Relaxed structures from a DFT study of one triplet O2 molecule in porous organosilicate glass (SiCOH) with two methyl groups to three Si (modelled as Si27C18O45H54)

They can include metastable forms, forms that only their symmetry keeps from distorting, and reference structures, such as a clean host or a free molecule. Many lattices were held, and may come from another functional. Learned potentials proposed many of the starting structures, and made any amorphous part.

A cell of the film with one added O2 (18 C, 54 H, 47 O and 27 Si atoms, net moment 2 μB), relaxed in r2SCAN+rVV10:
146
Lattice="12.8993 0.5674 -0.1927 0.5635 13.8189 0.6323 -0.2116 0.6282 13.1266" pbc="T T T"
H 8.179 2.714 0.02
O 0.837 2.916 0.455
H 3.873 0.487 0.623
O 10.159 6.695 0.56
O 2.924 9.784 0.724
C 7.645 2.106 0.757
O 1.086 12.342 0.805
H 6.638 2.515 0.882
Si 8.192 14.168 0.86
O 6.997 10.702 1.018
O 9.665 13.5 1.065
O 1.967 6.135 1.255
O 0.825 0.637 1.747
H 8.175 2.211 1.71
O 11.05 11.351 1.666
O 7.118 13.284 1.711
Si 0.516 2.211 1.865
O 12.402 6.657 1.957
H 4.343 11.969 1.971
O 11.864 3.061 2.069
Si 10.776 6.628 2.066
Si 10.676 12.862 2.148
Si 6.768 11.769 2.22
O 12.029 13.732 2.213
H 0.847 8.855 2.339
Si 0.742 12.966 2.265
Si 1.04 6.44 2.556
O 10.368 5.18 2.712
H 10.506 8.964 2.773
C 5.026 11.718 2.789
O 1.46 2.844 3.026
H 9.031 8.036 3.065
C 10.123 7.994 3.104
C 1.193 8.176 3.124
H 4.764 10.72 3.154
Si 11.179 3.91 3.28
H 2.227 8.431 3.373
O 7.8 11.371 3.418
H 2.424 11.578 3.393
H 7.185 2.706 3.631
H 0.793 10.934 3.604
C 1.383 11.856 3.577
H 4.868 12.433 3.604
O 10.002 12.833 3.614
O 1.506 5.416 3.738
H 5.602 2.026 4.043
H 0.58 8.345 4.016
O 10.163 2.966 4.096
H 10.417 7.849 4.149
Si 1.113 3.922 4.202
O 12.397 4.397 4.26
C 6.57 2.333 4.454
Si 8.753 12.184 4.458
H 12.586 1.189 4.616
H 1.319 12.326 4.562
H 11.893 13.811 4.866
H 2.35 0.558 5.091
H 6.391 3.168 5.139
O 7.863 13.391 5.084
Si 7.387 0.936 5.332
H 9.99 10.252 5.309
Si 10.372 1.941 5.359
O 1.914 3.563 5.543
O 8.955 1.228 5.637
C 12.243 14.518 5.621
H 3.867 1.077 5.847
C 9.415 11.07 5.755
C 2.805 0.885 6.032
H 8.61 10.635 6.354
H 10.077 11.624 6.429
H 12.525 13.965 6.523
Si 1.973 2.39 6.684
O 10.747 2.824 6.666
O 6.664 0.676 6.762
H 12.226 5.538 6.777
O 0.451 2.038 7.122
H 3.301 13.88 7.383
Si 12.009 3.244 7.595
C 12.118 5.073 7.761
H 8.006 3.328 7.899
O 2.75 3.022 7.959
Si 6.588 1.337 8.243
H 11.213 5.478 8.227
O 5.184 2.14 8.364
H 11.932 12.42 8.47
H 8.95 1.991 8.555
C 7.977 2.489 8.602
H 0.073 4.793 8.573
O 11.771 2.521 9.035
Si 3.83 2.64 9.106
H 10.303 12.4 9.177
C 11.334 12.734 9.33
H 11.341 13.83 9.362
H 4.484 4.963 9.52
H 7.853 2.896 9.613
O 7.16 13.916 9.929
O 3.236 1.411 9.996
C 4.157 4.125 10.143
H 9.518 5.853 10.225
Si 12.019 2.686 10.623
H 3.253 4.434 10.678
O 12.264 10.416 10.742
H 4.942 3.93 10.882
H 8.466 7.106 10.897
Si 12.026 12.033 10.875
O -0.041 3.507 11.04
H 3.602 7.352 11.138
H 9.767 3.479 11.198
C 9.133 6.281 11.156
H 7.436 9.122 11.164
O 0.048 0.916 11.361
H 9.901 1.719 11.36
O 0.556 12.143 11.448
C 10.42 2.669 11.532
O 11.302 8.078 11.515
Si 6.928 13.534 11.47
H 8.536 5.516 11.662
O 7.602 12.097 11.744
O 5.354 13.444 11.825
Si 12.288 9.296 11.915
H 5.861 9.492 11.873
Si 4.019 14.36 11.986
O 1.208 5.596 12.05
C 6.921 9.357 12.101
O 10.998 12.255 12.139
Si 10.506 6.848 12.234
C 3.55 7.179 12.217
O 2.796 13.304 12.15
Si 0.114 4.449 12.344
O 0.889 8.201 12.345
H 4.152 6.294 12.447
Si 1.202 13.292 12.378
O 7.612 14.684 12.403
O 11.57 5.646 12.508
H 10.569 2.772 12.614
H 4.453 2.315 12.723
H 4.002 8.035 12.723
C 3.575 1.665 12.808
Si 1.821 6.932 12.765
H 7.028 8.503 12.776
Si 7.626 10.883 12.829
H 2.69 2.306 12.867
O 3.716 10.565 13.164
O 9.18 10.637 13.239
O 11.739 10.009 13.284
Si 10.669 11.235 13.364

A cell of the film with one added O2 (18 C, 54 H, 47 O and 27 Si atoms, net moment 2 μB), relaxed in r2SCAN+rVV10:
146
Lattice="12.8993 0.5674 -0.1927 0.5635 13.8189 0.6323 -0.2116 0.6282 13.1266" pbc="T T T"
H 8.141 2.722 -0.004
Si 7.61 0.351 0.198
O 0.841 2.915 0.459
H 3.88 0.439 0.618
O 10.164 6.688 0.583
C 7.612 2.107 0.731
O 1.102 12.304 0.807
H 6.601 2.504 0.853
O 7.142 5.423 0.986
O 7.021 10.689 1.019
O 9.645 13.505 1.052
O 1.954 6.099 1.248
O 0.814 0.621 1.727
H 8.137 2.216 1.687
O 10.999 11.339 1.669
O 7.088 13.282 1.66
Si 0.516 2.195 1.861
H 4.322 11.818 1.858
O 12.402 6.666 1.99
O 11.866 3.049 2.072
Si 10.777 6.623 2.09
Si 10.653 12.862 2.136
O 7.312 5.733 2.158
Si 6.746 11.776 2.194
O 12.019 13.711 2.184
H 0.951 8.84 2.319
Si 0.735 12.947 2.255
Si 1.052 6.421 2.563
O 10.375 5.167 2.725
C 4.99 11.692 2.716
H 10.491 8.953 2.811
O 1.465 2.815 3.026
H 9.015 8.017 3.078
C 10.107 7.979 3.13
C 1.256 8.156 3.118
H 4.773 10.721 3.173
Si 11.188 3.897 3.288
H 2.295 8.373 3.384
O 7.753 11.428 3.429
H 2.403 11.572 3.417
H 4.766 12.472 3.451
H 0.771 10.929 3.617
C 1.361 11.85 3.586
O 9.982 12.854 3.604
H 7.286 2.846 3.682
O 1.521 5.389 3.737
H 0.634 8.359 3.996
H 5.668 2.244 4.087
O 10.175 2.955 4.111
Si 1.126 3.896 4.201
H 10.389 7.827 4.178
O 12.411 4.38 4.264
C 6.655 2.481 4.497
Si 8.705 12.263 4.451
H 12.6 1.17 4.627
H 1.286 12.331 4.565
H 11.894 13.811 4.862
O 7.832 13.514 5.016
H 2.387 0.528 5.107
H 6.53 3.302 5.211
Si 7.399 1.014 5.326
Si 10.393 1.934 5.375
H 9.882 10.34 5.41
O 1.929 3.536 5.54
C 12.252 14.504 5.626
O 8.974 1.224 5.664
H 3.906 1.077 5.84
C 9.325 11.194 5.807
C 2.849 0.871 6.04
H 8.502 10.814 6.419
H 9.994 11.765 6.459
H 12.528 13.936 6.52
O 6.649 0.726 6.738
Si 2 2.369 6.685
O 10.78 2.817 6.679
H 12.265 5.51 6.792
O 0.482 1.999 7.125
H 3.366 13.872 7.398
Si 12.05 3.217 7.607
C 12.188 5.043 7.779
H 8.017 3.332 7.912
O 2.768 3.019 7.957
Si 6.594 1.343 8.241
H 11.31 5.462 8.282
O 5.193 2.14 8.407
H 11.912 12.417 8.475
H 8.959 1.989 8.558
C 7.987 2.488 8.609
H 0.172 4.746 8.557
O 11.807 2.486 9.043
Si 3.827 2.64 9.124
H 10.284 12.378 9.184
C 11.311 12.722 9.337
H 11.307 13.817 9.372
H 4.471 4.962 9.542
H 7.862 2.887 9.622
O 7.181 13.894 9.895
O 3.214 1.409 10
C 4.139 4.125 10.165
H 9.493 5.861 10.244
Si 12.036 2.664 10.633
H 3.231 4.434 10.691
O 12.253 10.41 10.752
H 4.919 3.935 10.91
Si 12.014 12.027 10.88
O -0.043 3.497 11.046
H 8.43 7.079 10.965
H 7.369 9.145 11.123
H 9.774 3.449 11.186
C 9.121 6.263 11.192
H 3.607 7.363 11.151
O 0.073 0.91 11.393
H 9.915 1.691 11.36
O 0.543 12.145 11.438
Si 6.936 13.53 11.441
C 10.43 2.644 11.53
O 11.283 8.077 11.527
H 8.552 5.476 11.698
O 7.609 12.097 11.739
O 5.36 13.441 11.785
Si 12.275 9.29 11.925
H 5.818 9.526 11.88
O 1.214 5.586 12.034
Si 4.017 14.339 11.975
C 6.883 9.37 12.078
O 2.805 13.267 12.137
C 3.54 7.219 12.233
O 10.995 12.252 12.15
Si 0.117 4.443 12.344
Si 10.502 6.841 12.253
O 0.873 8.189 12.356
Si 1.212 13.27 12.38
O 7.612 14.69 12.367
O 11.58 5.649 12.517
H 4.184 6.378 12.505
H 10.571 2.754 12.612
H 4.434 2.291 12.727
H 3.932 8.117 12.722
H 6.993 8.502 12.734
C 3.568 1.626 12.81
Si 1.814 6.922 12.763
Si 7.624 10.875 12.814
H 2.673 2.253 12.882
O 9.179 10.602 13.203
O 11.737 10.007 13.296
Si 10.654 11.222 13.365

A cell of the film with one added O2 (18 C, 54 H, 47 O and 27 Si atoms, net moment 2 μB), relaxed in r2SCAN+rVV10:
146
Lattice="12.8993 0.5674 -0.1927 0.5635 13.8189 0.6323 -0.2116 0.6282 13.1266" pbc="T T T"
Si 7.612 0.355 0.207
O 0.858 2.93 0.471
H 3.865 0.414 0.615
O 10.175 6.683 0.582
C 7.62 2.117 0.725
H 6.611 2.521 0.849
O 1.107 12.308 0.808
O 7.014 10.707 1.014
O 9.65 13.513 1.055
O 1.976 6.136 1.251
O 4.1 3.809 1.364
O 0.822 0.627 1.727
H 8.154 2.232 1.674
O 11.006 11.346 1.673
O 7.098 13.293 1.688
Si 0.529 2.202 1.867
H 4.331 11.823 1.886
O 12.418 6.666 1.977
O 11.88 3.057 2.081
Si 10.792 6.625 2.087
Si 10.659 12.87 2.137
Si 6.756 11.78 2.205
O 12.025 13.719 2.184
H 0.937 8.85 2.333
Si 0.741 12.954 2.255
O 4.322 4.238 2.49
Si 1.061 6.433 2.563
O 10.391 5.176 2.736
C 5.004 11.693 2.74
H 10.504 8.961 2.796
O 1.479 2.815 3.036
H 9.036 8.019 3.083
C 10.129 7.986 3.124
C 1.243 8.167 3.132
H 4.79 10.72 3.193
Si 11.204 3.905 3.298
H 2.278 8.394 3.405
O 7.775 11.411 3.424
H 2.408 11.576 3.415
H 4.783 12.469 3.48
H 7.236 2.773 3.639
H 0.774 10.94 3.627
C 1.367 11.859 3.588
O 9.988 12.861 3.606
O 1.534 5.395 3.729
H 0.613 8.361 4.006
H 5.639 2.127 4.052
O 10.189 2.964 4.119
Si 1.142 3.905 4.205
H 10.422 7.841 4.17
O 12.428 4.388 4.272
C 6.615 2.409 4.462
Si 8.73 12.233 4.453
H 12.594 1.163 4.626
H 1.3 12.345 4.565
H 11.886 13.804 4.864
H 2.399 0.547 5.097
O 7.849 13.457 5.059
H 6.456 3.245 5.151
Si 7.395 0.986 5.33
H 9.951 10.306 5.345
Si 10.392 1.933 5.378
O 1.95 3.554 5.544
C 12.246 14.497 5.627
O 8.966 1.237 5.657
H 3.917 1.091 5.836
C 9.38 11.136 5.772
C 2.86 0.884 6.033
H 8.569 10.72 6.377
H 10.042 11.699 6.438
H 12.523 13.931 6.521
O 6.651 0.722 6.75
Si 2.012 2.38 6.684
O 10.783 2.802 6.69
H 12.246 5.512 6.782
O 0.489 2.013 7.109
H 3.375 13.882 7.387
Si 12.057 3.219 7.604
C 12.172 5.048 7.77
H 8.025 3.331 7.908
O 2.772 3.018 7.966
Si 6.599 1.346 8.249
H 11.285 5.453 8.268
O 5.199 2.145 8.417
H 11.886 12.415 8.475
H 8.964 1.989 8.56
C 7.994 2.491 8.61
H 0.149 4.768 8.551
O 11.839 2.494 9.046
Si 3.828 2.63 9.134
H 10.261 12.387 9.194
C 11.291 12.727 9.339
H 11.293 13.823 9.369
H 7.871 2.896 9.621
H 4.467 4.949 9.584
O 7.189 13.898 9.904
O 3.218 1.386 9.994
C 4.128 4.104 10.193
H 9.509 5.856 10.244
Si 12.064 2.675 10.636
H 3.213 4.408 10.713
O 12.246 10.418 10.752
H 4.899 3.906 10.946
H 8.453 7.088 10.949
Si 12 12.035 10.88
O -0.01 3.505 11.053
H 3.591 7.411 11.133
H 7.378 9.126 11.148
H 9.799 3.46 11.177
C 9.133 6.266 11.187
O 0.098 0.919 11.4
H 9.94 1.702 11.358
O 0.526 12.158 11.438
Si 6.94 13.522 11.445
C 10.454 2.656 11.527
O 11.29 8.081 11.527
H 8.554 5.488 11.693
O 7.621 12.091 11.735
O 5.364 13.419 11.782
Si 12.276 9.299 11.925
H 5.823 9.525 11.886
O 1.229 5.601 12.047
Si 4.019 14.315 11.969
C 6.885 9.366 12.095
O 2.807 13.243 12.128
C 3.544 7.253 12.214
O 10.982 12.254 12.152
Si 10.514 6.841 12.251
Si 0.137 4.453 12.351
O 0.877 8.205 12.353
Si 1.216 13.269 12.38
O 7.604 14.681 12.381
O 11.592 5.65 12.512
H 4.196 6.412 12.465
H 10.589 2.77 12.609
H 4.441 2.257 12.732
H 3.937 8.148 12.706
C 3.567 1.601 12.805
Si 1.825 6.945 12.763
H 6.985 8.507 12.765
Si 7.626 10.877 12.82
H 2.679 2.239 12.869
H 7.936 3.348 13.105
O 9.177 10.603 13.222
O 11.737 10.012 13.298
Si 10.653 11.226 13.371

A cell of the film with one added O2 (18 C, 54 H, 47 O and 27 Si atoms, net moment 2 μB), relaxed in r2SCAN+rVV10:
146
Lattice="12.8993 0.5674 -0.1927 0.5635 13.8189 0.6323 -0.2116 0.6282 13.1266" pbc="T T T"
H 8.179 2.702 -0.01
O 0.857 2.91 0.452
H 3.89 0.426 0.604
O 10.196 6.682 0.559
C 7.623 2.096 0.713
H 6.613 2.507 0.809
O 1.115 12.294 0.797
Si 8.183 14.156 0.821
O 7.062 10.683 1.016
O 9.657 13.498 1.048
O 2 6.09 1.236
O 11.005 11.323 1.637
O 0.819 0.612 1.716
H 8.124 2.199 1.681
O 7.102 13.274 1.663
H 4.343 11.79 1.817
Si 0.53 2.188 1.852
O 12.439 6.65 1.954
O 11.881 3.047 2.064
Si 10.813 6.621 2.065
Si 10.664 12.84 2.122
Si 6.762 11.763 2.188
Si 0.747 12.935 2.245
O 12.03 13.689 2.175
H 0.982 8.827 2.292
Si 1.085 6.409 2.542
O 10.403 5.176 2.716
C 5 11.668 2.686
H 10.546 8.959 2.772
O 1.482 2.802 3.017
H 9.069 8.03 3.063
C 10.162 7.988 3.102
C 1.279 8.146 3.096
H 4.781 10.696 3.14
Si 11.208 3.9 3.28
H 2.315 8.365 3.371
O 7.754 11.413 3.435
H 2.426 11.577 3.413
H 4.76 12.447 3.417
H 0.8 10.916 3.604
C 1.379 11.844 3.577
O 10 12.813 3.593
H 7.269 2.839 3.682
O 1.546 5.38 3.721
H 0.649 8.352 3.967
H 5.661 2.216 4.091
O 10.189 2.965 4.101
H 10.457 7.841 4.147
Si 1.148 3.888 4.19
O 12.433 4.377 4.255
Si 8.72 12.244 4.446
C 6.647 2.464 4.498
H 12.607 1.169 4.61
H 1.294 12.323 4.556
H 11.895 13.817 4.844
O 7.861 13.508 5.003
H 2.393 0.52 5.085
H 6.514 3.281 5.215
Si 7.412 1.004 5.318
Si 10.404 1.941 5.365
H 9.872 10.312 5.423
O 1.954 3.529 5.527
C 12.258 14.506 5.61
O 8.984 1.236 5.655
H 3.915 1.056 5.822
C 9.324 11.176 5.811
C 2.857 0.857 6.019
H 8.492 10.81 6.42
H 9.996 11.742 6.465
H 12.532 13.934 6.502
O 6.67 0.698 6.731
Si 2.018 2.358 6.669
O 10.795 2.821 6.669
H 12.282 5.511 6.786
O 0.497 1.998 7.107
H 3.367 13.855 7.375
Si 12.068 3.216 7.595
C 12.207 5.042 7.772
O 2.789 2.999 7.944
H 8.055 3.295 7.908
Si 6.613 1.317 8.232
H 11.33 5.46 8.278
O 5.216 2.125 8.392
H 11.911 12.346 8.441
H 0.192 4.745 8.549
H 8.98 1.943 8.562
C 8.013 2.452 8.606
O 10.001 9.083 8.761
O 11.83 2.481 9.03
Si 3.848 2.617 9.11
H 10.294 12.412 9.176
C 11.341 12.704 9.305
H 11.396 13.798 9.314
H 4.487 4.939 9.537
H 7.886 2.854 9.618
O 9.398 9.78 9.567
O 7.188 13.869 9.887
O 3.238 1.382 9.982
C 4.155 4.099 10.155
H 9.516 5.891 10.207
Si 12.058 2.657 10.62
H 3.244 4.405 10.68
O 12.291 10.396 10.731
H 4.933 3.907 10.903
H 8.482 7.135 10.923
Si 12.034 12.011 10.854
O -0.008 3.483 11.034
H 3.624 7.331 11.117
H 7.312 9.098 11.138
H 9.802 3.46 11.171
C 9.145 6.297 11.154
H 9.928 1.7 11.34
O 0.086 0.897 11.381
O 0.556 12.135 11.426
Si 6.948 13.5 11.432
C 10.45 2.648 11.514
O 11.335 8.061 11.51
H 8.548 5.524 11.648
O 7.62 12.065 11.72
O 5.373 13.412 11.782
Si 12.316 9.281 11.91
H 5.795 9.52 11.937
O 1.226 5.582 12.027
Si 4.033 14.317 11.962
C 6.862 9.346 12.103
O 11.002 12.23 12.115
O 2.818 13.252 12.127
Si 10.531 6.836 12.229
C 3.569 7.192 12.201
Si 0.135 4.432 12.332
O 0.915 8.189 12.351
Si 1.225 13.258 12.37
O 7.625 14.659 12.359
O 11.588 5.626 12.489
H 4.209 6.347 12.469
H 10.589 2.754 12.596
H 4.45 2.274 12.712
Si 1.846 6.911 12.749
H 3.972 8.088 12.681
C 3.582 1.611 12.794
H 6.975 8.487 12.771
Si 7.641 10.85 12.802
H 2.688 2.24 12.859
O 9.199 10.567 13.169
O 11.764 9.998 13.274
Si 10.668 11.202 13.334

A cell of the film with one added O2 (18 C, 54 H, 47 O and 27 Si atoms, net moment 2 μB), relaxed in r2SCAN+rVV10:
146
Lattice="12.8993 0.5674 -0.1927 0.5635 13.8189 0.6323 -0.2116 0.6282 13.1266" pbc="T T T"
H 8.195 2.716 0.019
Si 7.622 0.355 0.199
O 0.859 2.926 0.446
H 3.866 0.432 0.6
O 10.185 6.685 0.556
C 7.644 2.108 0.743
O 1.115 12.307 0.784
H 6.639 2.524 0.856
O 7.032 10.699 1.006
O 9.656 13.5 1.037
O 1.988 6.114 1.227
O 11.019 11.339 1.647
O 0.827 0.624 1.703
H 8.16 2.198 1.705
O 7.104 13.288 1.669
Si 0.533 2.199 1.844
O 12.429 6.656 1.949
H 4.341 11.816 1.859
O 11.883 3.053 2.055
Si 10.803 6.622 2.062
Si 10.669 12.86 2.117
Si 6.764 11.776 2.191
Si 0.748 12.95 2.232
O 12.032 13.714 2.162
H 0.951 8.841 2.299
Si 1.073 6.422 2.536
O 10.397 5.175 2.71
C 5.009 11.688 2.718
H 10.528 8.957 2.773
O 1.482 2.812 3.012
H 9.058 8.022 3.072
C 10.152 7.985 3.104
C 1.258 8.158 3.098
H 4.793 10.716 3.172
Si 11.206 3.902 3.272
H 2.294 8.383 3.369
O 7.778 11.413 3.416
H 2.415 11.57 3.391
H 4.784 12.466 3.454
H 0.78 10.938 3.605
C 1.375 11.856 3.564
O 10.002 12.847 3.587
H 7.271 2.81 3.665
O 1.54 5.39 3.711
H 0.63 8.354 3.973
H 5.666 2.17 4.057
O 10.191 2.961 4.092
H 10.453 7.838 4.147
Si 1.145 3.899 4.183
O 12.43 4.383 4.248
Si 8.738 12.237 4.438
C 6.643 2.433 4.476
H 1.31 12.342 4.541
H 12.614 1.178 4.614
H 11.909 13.82 4.84
O 7.864 13.474 5.029
H 2.392 0.535 5.093
H 6.491 3.255 5.184
Si 7.414 0.99 5.318
H 9.926 10.298 5.344
Si 10.405 1.94 5.357
O 1.949 3.545 5.522
O 8.987 1.23 5.645
C 12.265 14.51 5.608
H 3.912 1.076 5.83
C 9.38 11.147 5.767
C 2.854 0.876 6.027
H 8.568 10.758 6.389
H 10.066 11.703 6.414
H 12.539 13.938 6.501
O 6.673 0.708 6.736
Si 2.012 2.379 6.669
O 10.789 2.824 6.661
H 12.261 5.527 6.777
O 0.49 2.019 7.105
H 3.364 13.878 7.386
Si 12.057 3.23 7.588
O 11.806 9.445 7.69
C 12.181 5.058 7.763
O 2.779 3.024 7.944
H 8.031 3.334 7.881
Si 6.61 1.346 8.229
O 11.084 8.588 8.183
H 11.295 5.468 8.26
O 5.206 2.143 8.378
H 8.972 1.999 8.547
H 0.158 4.769 8.549
H 11.922 12.417 8.45
C 7.999 2.498 8.588
O 11.819 2.498 9.024
Si 3.843 2.637 9.105
H 10.292 12.357 9.153
C 11.315 12.714 9.311
H 11.296 13.809 9.348
H 4.493 4.955 9.538
H 7.871 2.91 9.596
O 7.195 13.91 9.897
O 3.235 1.4 9.977
C 4.158 4.115 10.154
H 9.515 5.875 10.21
Si 12.054 2.67 10.614
H 3.249 4.423 10.682
O 12.265 10.409 10.727
H 4.936 3.916 10.899
H 8.462 7.106 10.923
Si 12.021 12.026 10.855
O -0.011 3.496 11.03
H 3.607 7.367 11.108
H 7.377 9.149 11.116
H 9.797 3.463 11.173
C 9.139 6.279 11.156
H 9.931 1.705 11.343
O 0.086 0.908 11.367
O 0.548 12.145 11.415
Si 6.948 13.539 11.439
C 10.45 2.655 11.514
O 11.306 8.075 11.502
H 8.555 5.499 11.654
O 7.631 12.11 11.732
O 5.372 13.435 11.778
Si 12.292 9.291 11.903
H 5.825 9.549 11.859
O 1.229 5.594 12.019
Si 4.027 14.333 11.955
C 6.886 9.383 12.065
O 11.001 12.248 12.125
O 2.815 13.261 12.11
Si 10.52 6.841 12.225
C 3.555 7.23 12.192
Si 0.137 4.447 12.326
O 0.892 8.198 12.336
Si 1.222 13.268 12.356
O 7.611 14.701 12.371
O 11.592 5.644 12.485
H 4.204 6.392 12.461
H 10.592 2.763 12.596
H 4.441 2.279 12.719
Si 1.834 6.931 12.74
H 3.948 8.132 12.669
H 6.982 8.517 12.727
C 3.569 1.621 12.791
Si 7.636 10.884 12.802
H 2.677 2.254 12.853
O 9.189 10.601 13.192
O 11.748 10.006 13.273
Si 10.666 11.221 13.344

A cell of the film with one added O2 (18 C, 54 H, 47 O and 27 Si atoms, net moment 2 μB), relaxed in r2SCAN+rVV10:
146
Lattice="12.8993 0.5674 -0.1927 0.5635 13.8189 0.6323 -0.2116 0.6282 13.1266" pbc="T T T"
H 8.199 2.703 0.038
O 0.841 2.893 0.465
H 3.86 0.433 0.629
O 10.17 6.664 0.591
C 7.641 2.095 0.758
O 1.092 12.29 0.809
Si 8.179 14.161 0.847
H 6.637 2.515 0.865
O 7.019 10.693 1.012
O 9.643 13.48 1.071
O 1.979 6.09 1.263
O 0.811 0.6 1.735
H 8.15 2.183 1.723
O 11.002 11.315 1.679
O 7.083 13.283 1.674
H 4.315 11.807 1.839
Si 0.517 2.175 1.868
O 12.417 6.626 1.977
O 11.867 3.031 2.079
Si 10.792 6.597 2.095
Si 6.736 11.772 2.192
Si 10.651 12.835 2.153
O 12.016 13.686 2.204
H 0.944 8.814 2.319
Si 0.732 12.926 2.261
Si 1.059 6.397 2.569
O 10.382 5.15 2.742
C 4.977 11.683 2.702
H 10.52 8.934 2.804
O 1.468 2.795 3.031
H 9.055 7.997 3.122
C 10.148 7.962 3.141
C 1.235 8.135 3.127
H 4.76 10.712 3.158
Si 11.192 3.875 3.299
H 2.265 8.362 3.42
O 7.736 11.411 3.428
H 2.414 11.559 3.415
H 4.746 12.463 3.435
H 0.787 10.898 3.606
C 1.368 11.826 3.584
O 9.978 12.816 3.621
H 7.276 2.824 3.696
O 1.524 5.369 3.746
H 0.588 8.333 3.988
H 5.659 2.217 4.097
O 10.179 2.928 4.116
Si 1.131 3.874 4.209
H 10.463 7.818 4.181
O 12.416 4.355 4.275
C 6.645 2.455 4.509
Si 8.69 12.234 4.457
H 12.592 1.129 4.623
H 1.285 12.297 4.567
H 11.885 13.76 4.89
O 7.824 13.488 5.024
H 2.387 0.503 5.12
H 6.517 3.273 5.226
Si 7.392 0.988 5.333
Si 10.39 1.902 5.38
H 9.815 10.276 5.407
O 1.938 3.513 5.544
C 12.247 14.468 5.638
O 8.968 1.197 5.664
C 9.283 11.144 5.808
H 3.903 1.049 5.86
C 2.845 0.846 6.054
O 12.527 9.725 6.223
O 12.763 10.927 6.188
H 8.446 10.783 6.413
H 9.966 11.691 6.467
H 12.531 13.916 6.54
O 6.646 0.701 6.749
Si 1.996 2.348 6.692
O 10.77 2.784 6.686
H 12.238 5.487 6.777
O 0.473 1.983 7.118
H 3.355 13.849 7.415
Si 12.041 3.197 7.605
C 12.161 5.026 7.766
H 8 3.331 7.894
O 2.751 2.997 7.971
Si 6.588 1.338 8.243
H 11.276 5.437 8.262
O 5.183 2.131 8.4
H 8.95 1.998 8.549
H 0.139 4.743 8.547
H 11.909 12.398 8.48
C 7.976 2.493 8.599
O 11.813 2.473 9.046
Si 3.819 2.619 9.13
H 10.282 12.346 9.194
C 11.307 12.698 9.345
H 11.294 13.793 9.38
H 7.851 2.901 9.608
H 4.46 4.941 9.555
O 7.178 13.902 9.912
O 3.219 1.382 10.006
C 4.129 4.102 10.174
H 9.495 5.846 10.25
Si 12.046 2.65 10.636
H 3.219 4.408 10.701
O 12.26 10.39 10.762
H 4.908 3.91 10.921
Si 12.018 12.008 10.886
O -0.031 3.482 11.05
H 8.444 7.079 10.96
H 3.596 7.341 11.142
H 7.366 9.131 11.13
H 9.783 3.429 11.192
C 9.122 6.255 11.194
O 0.085 0.894 11.39
H 9.928 1.671 11.365
O 0.547 12.129 11.44
C 10.441 2.626 11.535
O 11.291 8.056 11.535
Si 6.942 13.528 11.455
H 8.54 5.477 11.699
O 7.623 12.096 11.739
O 5.368 13.428 11.807
Si 12.279 9.271 11.936
H 5.816 9.536 11.873
Si 4.019 14.321 11.987
O 1.217 5.57 12.056
C 6.877 9.37 12.078
C 3.542 7.207 12.226
O 11.002 12.234 12.159
O 2.811 13.246 12.152
Si 10.506 6.821 12.259
Si 0.12 4.424 12.352
O 0.877 8.173 12.373
Si 1.215 13.253 12.385
O 7.618 14.687 12.384
O 11.578 5.623 12.517
H 4.192 6.37 12.498
H 10.583 2.735 12.616
H 4.435 2.274 12.741
H 3.934 8.11 12.702
H 6.972 8.507 12.744
C 3.562 1.617 12.817
Si 1.822 6.908 12.775
Si 7.627 10.873 12.812
H 2.672 2.251 12.875
O 9.178 10.589 13.207
O 11.735 9.986 13.305
Si 10.656 11.204 13.372
